Relaxed structures from a DFT study of Ir(acac)3 adsorbed on Ir(111) precovered with 7.4 Si per nm²

They can include metastable forms and reference structures, such as a clean host or a free molecule. Learned potentials proposed many of the starting structures, and made any amorphous part.

A slab (C15H21Ir151O6Si12), relaxed in rev-vdW-DF2 with the first 100 atoms held:
205
Lattice="13.643 0 0 -6.8215 11.8152 0 0 0 35" pbc="T T F"
Ir 1.364 0.788 6
Ir 4.093 0.788 6
Ir 6.821 0.788 6
Ir 9.55 0.788 6
Ir 12.279 0.788 6
Ir 0 3.151 6
Ir 2.729 3.151 6
Ir 5.457 3.151 6
Ir 8.186 3.151 6
Ir 10.914 3.151 6
Ir -1.364 5.514 6
Ir 1.364 5.514 6
Ir 4.093 5.514 6
Ir 6.822 5.514 6
Ir 9.55 5.514 6
Ir -2.729 7.877 6
Ir 0 7.877 6
Ir 2.729 7.877 6
Ir 5.457 7.877 6
Ir 8.186 7.877 6
Ir -4.093 10.24 6
Ir -1.364 10.24 6
Ir 1.364 10.24 6
Ir 4.093 10.24 6
Ir 6.822 10.24 6
Ir 0 0 8.228
Ir 2.729 0 8.228
Ir 5.457 0 8.228
Ir 8.186 0 8.228
Ir 10.914 0 8.228
Ir -1.364 2.363 8.228
Ir 1.364 2.363 8.228
Ir 4.093 2.363 8.228
Ir 6.822 2.363 8.228
Ir 9.55 2.363 8.228
Ir -2.729 4.726 8.228
Ir 0 4.726 8.228
Ir 2.729 4.726 8.228
Ir 5.457 4.726 8.228
Ir 8.186 4.726 8.228
Ir -4.093 7.089 8.228
Ir -1.364 7.089 8.228
Ir 1.364 7.089 8.228
Ir 4.093 7.089 8.228
Ir 6.821 7.089 8.228
Ir -5.457 9.452 8.228
Ir -2.729 9.452 8.228
Ir 0 9.452 8.228
Ir 2.729 9.452 8.228
Ir 5.457 9.452 8.228
Ir 0 1.575 10.456
Ir 2.729 1.575 10.456
Ir 5.457 1.575 10.456
Ir 8.186 1.575 10.456
Ir 10.914 1.575 10.456
Ir -1.364 3.938 10.456
Ir 1.364 3.938 10.456
Ir 4.093 3.938 10.456
Ir 6.822 3.938 10.456
Ir 9.55 3.938 10.456
Ir -2.729 6.301 10.456
Ir 0 6.301 10.456
Ir 2.729 6.301 10.456
Ir 5.457 6.301 10.456
Ir 8.186 6.301 10.456
Ir -4.093 8.665 10.456
Ir -1.364 8.665 10.456
Ir 1.364 8.665 10.456
Ir 4.093 8.665 10.456
Ir 6.821 8.665 10.456
Ir -5.457 11.027 10.456
Ir -2.729 11.027 10.456
Ir 0 11.027 10.456
Ir 2.729 11.027 10.456
Ir 5.457 11.027 10.456
Ir 1.364 0.788 12.684
Ir 4.093 0.788 12.684
Ir 6.821 0.788 12.684
Ir 9.55 0.788 12.684
Ir 12.279 0.788 12.684
Ir 0 3.151 12.684
Ir 2.729 3.151 12.684
Ir 5.457 3.151 12.684
Ir 8.186 3.151 12.684
Ir 10.914 3.151 12.684
Ir -1.364 5.514 12.684
Ir 1.364 5.514 12.684
Ir 4.093 5.514 12.684
Ir 6.822 5.514 12.684
Ir 9.55 5.514 12.684
Ir -2.729 7.877 12.684
Ir 0 7.877 12.684
Ir 2.729 7.877 12.684
Ir 5.457 7.877 12.684
Ir 8.186 7.877 12.684
Ir -4.093 10.24 12.684
Ir -1.364 10.24 12.684
Ir 1.364 10.24 12.684
Ir 4.093 10.24 12.684
Ir 6.822 10.24 12.684
Ir 2.731 0.004 14.884
Ir 5.455 0 14.913
Ir 8.18 0.002 14.909
Ir 1.371 2.362 14.88
Ir 4.085 2.36 14.912
Ir 6.828 2.352 14.891
Ir 9.548 2.363 14.903
Ir 12.263 2.355 14.911
Ir -2.726 4.725 14.907
Ir -0.005 4.728 14.89
Ir 2.729 4.726 14.912
Ir 5.464 4.726 14.887
Ir 8.18 4.724 14.903
Ir -1.358 7.089 14.896
Ir 1.371 7.091 14.903
Ir 4.093 7.086 14.887
Ir 6.82 7.086 14.902
Ir 9.544 7.09 14.877
Ir -5.455 9.449 14.904
Ir -2.722 9.448 14.879
Ir 0.009 9.463 14.924
Ir 2.718 9.454 14.903
Ir 5.459 9.456 14.89
Ir 4.087 11.813 14.905
Ir 6.805 11.806 14.908
Ir 2.697 1.566 17.113
Ir 8.187 1.623 17.149
Ir 10.889 1.568 17.134
Ir 1.329 3.929 17.124
Ir 6.8 3.922 17.127
Ir -2.757 6.325 17.141
Ir 0.043 6.281 17.136
Ir 2.732 6.332 17.145
Ir 5.431 6.29 17.128
Ir 1.32 8.628 17.134
Ir 4.146 8.631 17.122
Ir -4.063 8.656 17.116
Ir -1.376 8.692 17.142
Ir -2.764 11.004 17.107
Ir 5.439 11.011 17.118
Ir 0.036 1.593 17.186
Ir 5.464 1.612 17.184
Ir 9.549 3.926 17.19
Ir -1.338 3.955 17.186
Ir 4.126 3.964 17.191
Ir 8.209 6.327 17.155
Ir 6.801 8.678 17.175
Ir -5.432 11.05 17.192
Ir 2.762 11.048 17.199
Ir -0.034 11.002 17.261
Si 2.789 9.32 18.837
Si 8.252 0.107 18.917
Si -1.261 7.126 18.937
Si 3.953 2.338 18.988
Si 12.206 2.306 18.988
Si 8.065 4.723 18.989
Si -2.718 4.807 19.039
Si 2.6 4.8 18.953
Si 6.703 7.059 18.992
Si -5.314 9.389 18.993
Si -1.579 11.749 18.995
Si 6.718 11.732 18.996
H 0.083 9.304 20.146
H 9.651 2.337 20.344
O 2.76 9.492 20.447
C 1.461 11.614 20.835
H 7.216 0.008 21.082
H 8.113 2.63 21.152
C 0.471 9.289 21.18
C 9.125 2.217 21.308
C 1.73 10.129 21.302
H 0.692 8.247 21.453
H 6.612 9.447 21.593
C 9.045 0.781 21.66
H -0.311 9.664 21.856
H 9.648 2.785 22.086
H 6.795 7.8 22.28
C 6.396 8.806 22.459
O 9.576 0.387 22.731
C 4.92 8.794 22.733
O 4.368 9.95 22.668
H 1.762 5.743 22.806
H 4.875 6.683 22.981
C 4.269 7.586 23.044
Ir 2.463 10.258 23.203
H 6.917 9.246 23.325
C 2.937 7.412 23.441
O 2.067 8.348 23.631
C 2.393 6.027 23.665
H 3.192 5.284 23.765
O 0.578 10.699 23.802
H 5.294 0.154 24.612
H 1.755 6.013 24.559
H -1.788 10.245 24.91
C 0.257 10.862 25.042
O 3.256 10.408 25.168
C -1.214 11.124 25.241
C 2.506 10.601 26.179
C 1.108 10.814 26.152
H -1.459 11.339 26.287
H 0.631 10.972 27.118
C 3.217 10.598 27.51
H 4.026 11.343 27.491
H 3.688 9.616 27.665
H 2.545 10.811 28.349

A slab (C15H21Ir151O6Si12), relaxed in rev-vdW-DF2 with the first 100 atoms held:
205
Lattice="13.643 0 0 -6.8215 11.8152 0 0 0 35" pbc="T T F"
Ir 1.364 0.788 6
Ir 4.093 0.788 6
Ir 6.821 0.788 6
Ir 9.55 0.788 6
Ir 12.279 0.788 6
Ir 0 3.151 6
Ir 2.729 3.151 6
Ir 5.457 3.151 6
Ir 8.186 3.151 6
Ir 10.914 3.151 6
Ir -1.364 5.514 6
Ir 1.364 5.514 6
Ir 4.093 5.514 6
Ir 6.822 5.514 6
Ir 9.55 5.514 6
Ir -2.729 7.877 6
Ir 0 7.877 6
Ir 2.729 7.877 6
Ir 5.457 7.877 6
Ir 8.186 7.877 6
Ir -4.093 10.24 6
Ir -1.364 10.24 6
Ir 1.364 10.24 6
Ir 4.093 10.24 6
Ir 6.822 10.24 6
Ir 0 0 8.228
Ir 2.729 0 8.228
Ir 5.457 0 8.228
Ir 8.186 0 8.228
Ir 10.914 0 8.228
Ir -1.364 2.363 8.228
Ir 1.364 2.363 8.228
Ir 4.093 2.363 8.228
Ir 6.822 2.363 8.228
Ir 9.55 2.363 8.228
Ir -2.729 4.726 8.228
Ir 0 4.726 8.228
Ir 2.729 4.726 8.228
Ir 5.457 4.726 8.228
Ir 8.186 4.726 8.228
Ir -4.093 7.089 8.228
Ir -1.364 7.089 8.228
Ir 1.364 7.089 8.228
Ir 4.093 7.089 8.228
Ir 6.821 7.089 8.228
Ir -5.457 9.452 8.228
Ir -2.729 9.452 8.228
Ir 0 9.452 8.228
Ir 2.729 9.452 8.228
Ir 5.457 9.452 8.228
Ir 0 1.575 10.456
Ir 2.729 1.575 10.456
Ir 5.457 1.575 10.456
Ir 8.186 1.575 10.456
Ir 10.914 1.575 10.456
Ir -1.364 3.938 10.456
Ir 1.364 3.938 10.456
Ir 4.093 3.938 10.456
Ir 6.822 3.938 10.456
Ir 9.55 3.938 10.456
Ir -2.729 6.301 10.456
Ir 0 6.301 10.456
Ir 2.729 6.301 10.456
Ir 5.457 6.301 10.456
Ir 8.186 6.301 10.456
Ir -4.093 8.665 10.456
Ir -1.364 8.665 10.456
Ir 1.364 8.665 10.456
Ir 4.093 8.665 10.456
Ir 6.821 8.665 10.456
Ir -5.457 11.027 10.456
Ir -2.729 11.027 10.456
Ir 0 11.027 10.456
Ir 2.729 11.027 10.456
Ir 5.457 11.027 10.456
Ir 1.364 0.788 12.684
Ir 4.093 0.788 12.684
Ir 6.821 0.788 12.684
Ir 9.55 0.788 12.684
Ir 12.279 0.788 12.684
Ir 0 3.151 12.684
Ir 2.729 3.151 12.684
Ir 5.457 3.151 12.684
Ir 8.186 3.151 12.684
Ir 10.914 3.151 12.684
Ir -1.364 5.514 12.684
Ir 1.364 5.514 12.684
Ir 4.093 5.514 12.684
Ir 6.822 5.514 12.684
Ir 9.55 5.514 12.684
Ir -2.729 7.877 12.684
Ir 0 7.877 12.684
Ir 2.729 7.877 12.684
Ir 5.457 7.877 12.684
Ir 8.186 7.877 12.684
Ir -4.093 10.24 12.684
Ir -1.364 10.24 12.684
Ir 1.364 10.24 12.684
Ir 4.093 10.24 12.684
Ir 6.822 10.24 12.684
Ir 2.731 0.004 14.884
Ir 5.455 0 14.913
Ir 8.18 0.002 14.909
Ir 1.371 2.362 14.88
Ir 4.085 2.36 14.912
Ir 6.828 2.351 14.891
Ir 9.548 2.362 14.904
Ir 12.263 2.355 14.911
Ir -2.726 4.725 14.907
Ir -0.005 4.728 14.891
Ir 2.729 4.726 14.912
Ir 5.464 4.726 14.887
Ir 8.18 4.723 14.903
Ir -1.358 7.089 14.896
Ir 1.371 7.091 14.903
Ir 4.093 7.085 14.886
Ir 6.82 7.086 14.902
Ir 9.544 7.09 14.877
Ir -5.455 9.449 14.904
Ir -2.722 9.448 14.879
Ir 0.009 9.462 14.924
Ir 2.718 9.454 14.903
Ir 5.459 9.456 14.889
Ir 4.087 11.813 14.905
Ir 6.805 11.806 14.908
Ir 2.697 1.566 17.113
Ir 10.89 1.568 17.134
Ir 1.329 3.929 17.124
Ir 6.8 3.922 17.127
Ir -2.757 6.324 17.141
Ir 0.043 6.281 17.136
Ir 2.732 6.332 17.145
Ir 5.431 6.29 17.128
Ir 1.32 8.628 17.134
Ir 4.147 8.63 17.12
Ir -4.062 8.655 17.116
Ir -1.376 8.691 17.142
Ir -2.764 11.003 17.107
Ir 5.439 11.011 17.118
Ir 0.036 1.592 17.187
Ir 5.464 1.611 17.184
Ir 8.187 1.621 17.15
Ir 9.549 3.925 17.19
Ir -1.338 3.955 17.186
Ir 4.126 3.964 17.192
Ir 8.209 6.326 17.156
Ir 6.801 8.678 17.175
Ir -5.431 11.049 17.192
Ir 2.762 11.048 17.199
Ir -0.033 11.001 17.261
Si 2.791 9.318 18.835
Si 8.253 0.104 18.919
Si -1.261 7.126 18.937
Si 3.954 2.338 18.989
Si 12.205 2.306 18.988
Si 8.066 4.721 18.99
Si -2.718 4.806 19.04
Si 2.6 4.8 18.953
Si 6.704 7.059 18.992
Si -5.313 9.388 18.993
Si -1.578 11.749 18.996
Si 6.718 11.731 18.996
H 0.089 9.298 20.14
H 9.648 2.334 20.359
O 2.769 9.488 20.444
C 1.464 11.605 20.837
H 0.397 11.81 21.086
H 8.109 2.62 21.167
C 0.479 9.277 21.173
C 9.122 2.209 21.322
C 1.736 10.119 21.299
H 0.703 8.234 21.439
H 6.625 9.491 21.592
C 9.043 0.77 21.668
H -0.302 9.645 21.853
H 9.642 2.774 22.104
H 6.811 7.824 22.227
C 6.412 8.823 22.439
O 9.571 0.374 22.739
C 4.935 8.8 22.713
O 4.376 9.954 22.663
H 1.771 5.737 22.787
H 4.906 6.686 22.933
C 4.293 7.583 23.009
Ir 2.469 10.24 23.2
H 6.933 9.236 23.318
C 2.965 7.396 23.411
C 2.433 6.005 23.627
O 2.088 8.323 23.613
H 3.236 5.262 23.683
O 0.581 10.656 23.803
H 1.828 5.972 24.544
H 5.286 0.091 24.65
H -1.784 10.17 24.876
C 0.255 10.796 25.046
O 3.26 10.381 25.167
C -1.218 11.038 25.246
C 2.507 10.551 26.18
C 1.106 10.743 26.155
H -1.472 11.21 26.298
H 0.627 10.881 27.123
C 3.218 10.545 27.511
H 4.009 11.309 27.504
H 3.712 9.572 27.652
H 2.541 10.731 28.353

A slab (C15H21Ir151O6Si12), relaxed in rev-vdW-DF2 with the first 100 atoms held:
205
Lattice="13.643 0 0 -6.8215 11.8152 0 0 0 35" pbc="T T F"
Ir 1.364 0.788 6
Ir 4.093 0.788 6
Ir 6.821 0.788 6
Ir 9.55 0.788 6
Ir 12.279 0.788 6
Ir 0 3.151 6
Ir 2.729 3.151 6
Ir 5.457 3.151 6
Ir 8.186 3.151 6
Ir 10.914 3.151 6
Ir -1.364 5.514 6
Ir 1.364 5.514 6
Ir 4.093 5.514 6
Ir 6.822 5.514 6
Ir 9.55 5.514 6
Ir -2.729 7.877 6
Ir 0 7.877 6
Ir 2.729 7.877 6
Ir 5.457 7.877 6
Ir 8.186 7.877 6
Ir -4.093 10.24 6
Ir -1.364 10.24 6
Ir 1.364 10.24 6
Ir 4.093 10.24 6
Ir 6.822 10.24 6
Ir 0 0 8.228
Ir 2.729 0 8.228
Ir 5.457 0 8.228
Ir 8.186 0 8.228
Ir 10.914 0 8.228
Ir -1.364 2.363 8.228
Ir 1.364 2.363 8.228
Ir 4.093 2.363 8.228
Ir 6.822 2.363 8.228
Ir 9.55 2.363 8.228
Ir -2.729 4.726 8.228
Ir 0 4.726 8.228
Ir 2.729 4.726 8.228
Ir 5.457 4.726 8.228
Ir 8.186 4.726 8.228
Ir -4.093 7.089 8.228
Ir -1.364 7.089 8.228
Ir 1.364 7.089 8.228
Ir 4.093 7.089 8.228
Ir 6.821 7.089 8.228
Ir -5.457 9.452 8.228
Ir -2.729 9.452 8.228
Ir 0 9.452 8.228
Ir 2.729 9.452 8.228
Ir 5.457 9.452 8.228
Ir 0 1.575 10.456
Ir 2.729 1.575 10.456
Ir 5.457 1.575 10.456
Ir 8.186 1.575 10.456
Ir 10.914 1.575 10.456
Ir -1.364 3.938 10.456
Ir 1.364 3.938 10.456
Ir 4.093 3.938 10.456
Ir 6.822 3.938 10.456
Ir 9.55 3.938 10.456
Ir -2.729 6.301 10.456
Ir 0 6.301 10.456
Ir 2.729 6.301 10.456
Ir 5.457 6.301 10.456
Ir 8.186 6.301 10.456
Ir -4.093 8.665 10.456
Ir -1.364 8.665 10.456
Ir 1.364 8.665 10.456
Ir 4.093 8.665 10.456
Ir 6.821 8.665 10.456
Ir -5.457 11.027 10.456
Ir -2.729 11.027 10.456
Ir 0 11.027 10.456
Ir 2.729 11.027 10.456
Ir 5.457 11.027 10.456
Ir 1.364 0.788 12.684
Ir 4.093 0.788 12.684
Ir 6.821 0.788 12.684
Ir 9.55 0.788 12.684
Ir 12.279 0.788 12.684
Ir 0 3.151 12.684
Ir 2.729 3.151 12.684
Ir 5.457 3.151 12.684
Ir 8.186 3.151 12.684
Ir 10.914 3.151 12.684
Ir -1.364 5.514 12.684
Ir 1.364 5.514 12.684
Ir 4.093 5.514 12.684
Ir 6.822 5.514 12.684
Ir 9.55 5.514 12.684
Ir -2.729 7.877 12.684
Ir 0 7.877 12.684
Ir 2.729 7.877 12.684
Ir 5.457 7.877 12.684
Ir 8.186 7.877 12.684
Ir -4.093 10.24 12.684
Ir -1.364 10.24 12.684
Ir 1.364 10.24 12.684
Ir 4.093 10.24 12.684
Ir 6.822 10.24 12.684
Ir 2.734 0.007 14.89
Ir 5.45 0.001 14.909
Ir 8.182 0.001 14.908
Ir 6.815 2.344 14.909
Ir 1.371 2.358 14.885
Ir 4.09 2.355 14.916
Ir 9.555 2.361 14.887
Ir 12.266 2.355 14.913
Ir -2.725 4.727 14.907
Ir -0.004 4.726 14.888
Ir 2.725 4.723 14.9
Ir 5.469 4.728 14.879
Ir 8.18 4.724 14.899
Ir -1.359 7.093 14.901
Ir 1.371 7.09 14.908
Ir 4.09 7.082 14.882
Ir 6.822 7.085 14.902
Ir 9.547 7.087 14.882
Ir -5.453 9.45 14.905
Ir -2.725 9.451 14.887
Ir 0.01 9.462 14.915
Ir 2.72 9.461 14.907
Ir 5.466 9.464 14.876
Ir 4.086 11.809 14.904
Ir 6.812 11.808 14.908
Ir 2.692 1.57 17.122
Ir 8.195 1.628 17.116
Ir 10.885 1.56 17.128
Ir 1.326 3.93 17.123
Ir 6.796 3.926 17.123
Ir 4.122 3.981 17.15
Ir 0.042 6.28 17.141
Ir 2.735 6.336 17.141
Ir 5.437 6.296 17.13
Ir -4.067 8.648 17.118
Ir 1.333 8.624 17.137
Ir 4.149 8.631 17.1
Ir -1.369 8.685 17.148
Ir -2.782 10.997 17.111
Ir 5.433 11.006 17.11
Ir 0.028 1.594 17.198
Ir 9.554 3.92 17.174
Ir -1.338 3.95 17.184
Ir -2.751 6.324 17.16
Ir 8.211 6.322 17.165
Ir 6.793 8.672 17.166
Ir -5.437 11.046 17.214
Ir -0.015 10.989 17.206
Ir 5.46 1.622 17.281
Ir 2.77 11.028 17.252
Si 8.182 0.14 18.889
Si 2.602 4.798 18.947
Si 2.82 9.216 18.915
Si -1.492 11.675 18.897
Si 12.165 2.302 18.997
Si 3.925 2.456 18.988
Si 8.083 4.669 18.975
Si -2.723 4.785 19.043
Si 6.719 7.047 19.003
Si -1.234 7.143 18.954
Si -5.346 9.346 18.994
Si 6.691 11.732 18.997
H 2.762 0.093 20.37
H 0.584 9.377 20.432
O 7.867 0.237 20.479
H -1.707 10.217 20.697
C -1.353 11.271 20.777
C 3.025 0.068 21.437
C 0.63 9.859 21.426
C 0.108 11.283 21.36
C 4.497 0.149 21.662
H 1.67 9.849 21.784
H -4.151 10.912 21.831
H 7.622 4.632 21.9
H 2.509 0.872 21.977
H 9.414 4.616 22.029
H 0.025 9.264 22.123
O 7.264 2.257 22.483
C 8.476 4.273 22.486
C 8.43 2.777 22.625
H 4.487 11.295 22.649
O 4.912 0.722 22.704
C 9.612 2.08 22.934
H 10.537 2.655 22.878
Ir 6.864 0.414 23.164
C 9.733 0.745 23.334
C 11.094 0.13 23.513
H 8.407 4.716 23.495
H 11.882 0.89 23.574
O 1.936 11.749 23.581
O -0.499 10.458 23.989
H 4.289 11.315 24.412
O 6.798 1.422 25.037
H -1.9 8.558 25.093
H -0.18 8.194 25.292
C -0.641 10.284 25.261
C -0.987 8.864 25.625
C 6.596 0.806 26.132
C -0.511 11.244 26.27
H -1.138 8.736 26.703
H 5.986 2.514 27.27
H -0.664 10.885 27.287
C 6.675 1.664 27.372
H 7.69 2.08 27.459
H 6.436 1.108 28.285
